Relaxed structures: Si/Si0.9375Ge0.0625 on Si0.25Ge0.75(001)

Each layer is strained to the substrate's lattice, and an alloy is one quasirandom cell.

Bulk Si0.9375Ge0.0625, strained in its (001) plane (Si0.9375Ge0.0625), relaxed in r2SCAN+rVV10:
{"group": "C2", "cell": {"a": 11.192, "b": 11.192, "c": 10.655, "beta": 90.0}, "sites": [["Ge", "4c", 0.1255, 0.875, 0.3746], ["Si", "2a", 0, 0.2504, 0], ["Si", "2a", 0, 0.7501, 0], ["Si", "2b", 0, 0.2501, 0.5], ["Si", "2b", 0, 0.7469, 0.5], ["Si", "4c", 0.0002, 0.4997, 0.7505], ["Si", "4c", 0.0016, 0.0015, 0.7518], ["Si", "4c", 0.1246, 0.3751, 0.3745], ["Si", "4c", 0.1246, 0.3749, 0.8755], ["Si", "4c", 0.1249, 0.1254, 0.1246], ["Si", "4c", 0.1249, 0.6246, 0.6254], ["Si", "4c", 0.1251, 0.1254, 0.6256], ["Si", "4c", 0.1251, 0.6246, 0.1244], ["Si", "4c", 0.1254, 0.8751, 0.8755], ["Si", "4c", 0.2482, 0.2487, 0.7524], ["Si", "4c", 0.2484, 0.5015, 0.4981], ["Si", "4c", 0.2498, 0.4997, 0.9995], ["Si", "4c", 0.25, 0.2501, 0.2501]]}

A superlattice of the two layers (2 Ge and 94 Si atoms), relaxed in r2SCAN:
96
Lattice="7.9139 0 0 0 7.9139 0 0 0 31.9014" pbc="T T T"
Si 3.957 -0.001 0.659
Si 0 3.959 0.661
Si 3.957 3.957 0.657
Si 0 7.912 0.662
Si 1.979 3.958 1.987
Si 5.935 3.958 1.986
Si 1.979 7.913 1.987
Si 5.935 7.913 1.987
Si 1.979 1.979 3.314
Si 5.935 1.979 3.314
Si 1.979 5.935 3.315
Si 5.935 5.935 3.315
Si 0 1.979 4.641
Si 3.957 1.979 4.642
Si 0 5.935 4.642
Si 3.957 5.935 4.643
Si 0 0 5.969
Si 3.957 0 5.969
Si 0 3.957 5.969
Si 3.957 3.957 5.97
Si 1.978 0 7.297
Si 5.936 0 7.297
Si 1.978 3.957 7.297
Si 5.936 3.957 7.297
Si 1.978 1.978 8.624
Si 5.935 1.978 8.624
Si 1.978 5.935 8.624
Si 5.936 5.935 8.625
Si 0 1.979 9.952
Si 3.957 1.979 9.952
Si 0 5.935 9.952
Si 3.957 5.935 9.952
Si 0 0.001 11.279
Si 3.957 0 11.279
Si 0 3.956 11.28
Si 3.957 3.957 11.28
Si 1.979 0 12.607
Si 5.935 0 12.607
Si 1.979 3.957 12.608
Si 5.935 3.957 12.607
Si 1.978 1.978 13.936
Si 5.936 1.978 13.934
Si 1.979 5.936 13.936
Si 5.935 5.936 13.935
Si -0.001 1.978 15.262
Si 3.958 1.978 15.263
Si -0.001 5.936 15.262
Si 3.958 5.936 15.261
Si -0.001 0 16.591
Si 3.958 0.002 16.589
Si 3.959 3.955 16.586
Si 7.912 3.957 16.588
Si 1.98 0 17.917
Si 5.934 0 17.919
Si 1.98 3.957 17.907
Si 5.934 3.957 17.918
Si 1.979 1.984 19.238
Si 5.935 1.978 19.247
Si 1.98 5.93 19.239
Si 5.934 5.936 19.248
Si 0.005 1.982 20.566
Si 3.953 1.982 20.573
Si 0.005 5.932 20.571
Si 3.953 5.932 20.574
Si 0.026 0.005 21.881
Si 3.932 0 21.89
Si 0.001 3.952 21.903
Si 3.956 3.957 21.912
Si 1.974 0.004 23.236
Ge 5.94 0.004 23.237
Si 1.974 3.953 23.237
Si 5.94 3.953 23.238
Si 1.978 1.979 24.575
Si 5.936 2.004 24.597
Si 1.953 5.935 24.554
Si 5.96 5.911 24.576
Si 0.004 1.983 25.914
Si 3.953 1.983 25.915
Si 0.004 5.931 25.913
Ge 3.952 5.931 25.914
Si 0 0.001 27.239
Si 0.005 3.956 27.248
Si 3.957 0.025 27.26
Si 3.952 3.932 27.269
Si 1.975 0.005 28.577
Si 5.939 0.004 28.577
Si 1.975 3.952 28.588
Si 5.939 3.952 28.578
Si 1.973 1.977 29.914
Si 5.941 1.978 29.91
Si 1.978 5.937 29.905
Si 5.935 5.936 29.901
Si -0.001 1.978 31.242
Si 3.958 1.978 31.233
Si -0.001 5.936 31.232
Si 3.958 5.936 31.231
